Relaxed structures: R-3m NaYS2(0001) on Fm-3m CaS(100)

6 cells of NaYS2(0001) on 5 of CaS(100), with [11-20] along [011]; the film is strained by +1.5% and −2.3% in the plane and +0.4% along its normal. The learned potential PET-MAD placed the film on the substrate, for up to three pairs of terminations. DFT then relaxed up to 6 Å on each side of the interface, with the rest of the substrate held and the rest of the film rigid, and the same atoms of each slab alone.

The interface (35 Ca, 18 Na, 71 S and 18 Y atoms), relaxed in r2SCAN+rVV10:
142
Lattice="4.0193 0 0 0 20.0965 0 0 0 51.84" pbc="T T F"
S 2.013 2.008 6.679
S 2.013 6.027 6.679
S 2.013 10.046 6.679
S 2.013 14.066 6.679
S 2.013 18.085 6.679
Ca 0.003 4.017 6.761
Ca 0.003 8.036 6.761
Ca 0.003 12.055 6.761
Ca 0.003 16.074 6.761
Ca 0.003 20.094 6.761
Ca 2.012 2.009 9.52
Ca 2.012 6.028 9.52
Ca 2.012 10.048 9.52
Ca 2.012 14.067 9.52
Ca 2.012 18.086 9.52
S 0.001 -0.001 9.554
S 0.001 4.019 9.554
S 0.001 8.038 9.554
S 0.001 12.057 9.554
S 0.001 16.076 9.554
Ca 0 0 12.377
S 2.01 2.01 12.377
Ca 0 4.019 12.377
S 2.01 6.029 12.377
Ca 0 8.039 12.377
S 2.01 10.048 12.377
Ca 0 12.058 12.377
S 2.01 14.068 12.377
Ca 0 16.077 12.377
S 2.01 18.087 12.377
S 0 0 15.219
Ca 2.01 2.01 15.219
S 0 4.019 15.219
Ca 2.01 6.029 15.219
S 0 8.039 15.219
Ca 2.01 10.048 15.219
S 0 12.058 15.219
Ca 2.01 14.068 15.219
S 0 16.077 15.219
Ca 2.01 18.087 15.219
Ca 0 0 18.061
S 2.01 2.01 18.061
Ca 0 4.019 18.061
S 2.01 6.029 18.061
Ca 0 8.039 18.061
S 2.01 10.048 18.061
Ca 0 12.058 18.061
S 2.01 14.068 18.061
Ca 0 16.077 18.061
S 2.01 18.087 18.061
S 4.018 16.078 20.837
Ca 2.008 1.992 20.914
S 4.018 4.012 20.866
Ca 2.008 6.048 20.88
S 4.017 8.047 20.891
Ca 2.008 10.059 20.905
S 4.018 12.062 20.934
Ca 2.008 14.04 20.895
Ca 2.008 18.102 20.909
S 4.018 20.091 20.964
Ca 4.015 16.024 23.538
Ca 4.016 4.096 23.609
S 2.007 2.03 23.747
S 2.007 6.03 23.681
Ca 4.016 7.987 23.716
S 2.007 10.053 23.699
S 2.006 14.113 23.732
Ca 4.017 12.121 23.84
S 2.007 18.018 23.761
Ca 4.017 20.063 23.882
Na 1.999 16.469 26.175
Na 1.996 2.784 26.314
Na 1.996 9.643 26.271
S 4.004 8.466 27.486
S 1.992 11.908 27.527
S 4.006 15.279 27.492
S 1.993 5.109 27.616
S 4.005 1.755 27.658
S 1.994 18.63 27.666
Y 1.994 14.135 29.023
Y 4.003 4.072 29.139
Y 1.994 7.365 29.053
Y 4.003 10.801 29.055
Y 4.004 17.507 29.124
Y 1.994 0.695 29.206
S 1.993 9.664 30.55
S 4.003 6.353 30.609
S 4.004 13.046 30.553
S 1.994 16.344 30.61
S 1.994 2.976 30.677
S 4.003 19.712 30.707
Na 4.002 1.869 32.398
Na 1.993 5.219 32.398
Na 4.002 8.568 32.398
Na 1.993 11.918 32.398
Na 4.002 15.267 32.398
Na 1.993 18.616 32.398
S 1.992 0.738 34.166
S 4.002 4.087 34.166
S 1.992 7.437 34.166
S 4.002 10.786 34.166
S 1.992 14.136 34.166
S 4.002 17.485 34.166
Y 1.994 2.986 35.689
Y 4.003 6.335 35.689
Y 1.994 9.685 35.689
Y 4.003 13.034 35.689
Y 1.994 16.384 35.689
Y 4.003 19.733 35.689
S 4.003 1.884 37.212
S 1.993 5.233 37.212
S 4.003 8.582 37.212
S 1.993 11.932 37.212
S 4.003 15.281 37.212
S 1.993 18.631 37.212
Na 1.993 0.753 38.98
Na 4.002 4.102 38.98
Na 1.993 7.452 38.98
Na 4.002 10.801 38.98
Na 1.993 14.151 38.98
Na 4.002 17.5 38.98
S 1.991 3.011 40.761
S 4.001 6.318 40.758
S 1.991 9.71 40.761
S 4.001 13.017 40.758
S 1.991 16.409 40.761
S 4.001 19.716 40.758
Y 3.999 1.872 42.259
Y 1.99 5.262 42.296
Y 3.999 8.571 42.259
Y 1.99 11.961 42.296
Y 3.999 15.27 42.259
Y 1.99 18.66 42.296
S 1.993 0.797 43.773
S 4.001 4.142 43.829
S 1.993 7.496 43.773
S 4.001 10.841 43.829
S 1.993 14.194 43.773
S 4.001 17.54 43.829
Na 1.992 3.028 45.182
Na 1.992 9.727 45.182
Na 1.992 16.426 45.182

The strained slab of R-3m NaYS2(0001) alone (18 Na, 36 S and 18 Y atoms), relaxed in r2SCAN+rVV10:
72
Lattice="4.0193 0 0 0 20.0965 0 0 0 32" pbc="T T F"
Na 1.99 2.935 6.511
Na 1.989 9.633 6.511
Na 1.989 16.332 6.51
S 3.999 1.821 7.858
S 1.99 5.169 7.913
S 3.999 8.52 7.859
S 1.989 11.868 7.913
S 3.999 15.219 7.858
S 1.99 18.567 7.913
Y 1.99 0.7 9.396
Y 3.999 4.094 9.424
Y 1.99 7.399 9.397
Y 3.999 10.793 9.424
Y 1.99 14.098 9.396
Y 3.999 17.492 9.424
S 1.99 2.958 10.929
S 3.999 6.344 10.931
S 1.989 9.657 10.93
S 3.999 13.043 10.931
S 1.989 16.356 10.929
S 3.999 19.742 10.931
Na 3.999 1.869 12.707
Na 1.989 5.218 12.707
Na 3.999 8.568 12.707
Na 1.989 11.917 12.707
Na 3.999 15.267 12.707
Na 1.989 18.616 12.707
S 1.989 0.737 14.475
S 3.999 4.087 14.475
S 1.989 7.436 14.475
S 3.999 10.786 14.475
S 1.989 14.135 14.475
S 3.999 17.485 14.475
Y 1.99 2.986 15.998
Y 4 6.335 15.998
Y 1.99 9.684 15.998
Y 4 13.034 15.998
Y 1.99 16.383 15.998
Y 4 19.733 15.998
S 3.999 1.883 17.521
S 1.99 5.233 17.521
S 3.999 8.582 17.521
S 1.99 11.931 17.521
S 3.999 15.281 17.521
S 1.99 18.63 17.521
Na 1.989 0.752 19.288
Na 3.999 4.102 19.288
Na 1.989 7.451 19.288
Na 3.999 10.801 19.288
Na 1.989 14.15 19.288
Na 3.999 17.499 19.288
S 1.988 3.01 21.07
S 3.997 6.318 21.066
S 1.988 9.709 21.07
S 3.997 13.017 21.066
S 1.988 16.408 21.07
S 3.997 19.715 21.066
Y 3.996 1.871 22.567
Y 1.987 5.261 22.604
Y 3.996 8.57 22.567
Y 1.987 11.96 22.604
Y 3.996 15.269 22.567
Y 1.987 18.659 22.604
S 1.99 0.796 24.082
S 3.998 4.142 24.138
S 1.99 7.495 24.082
S 3.998 10.841 24.138
S 1.99 14.194 24.082
S 3.998 17.539 24.138
Na 1.989 3.028 25.491
Na 1.989 9.727 25.491
Na 1.989 16.425 25.491
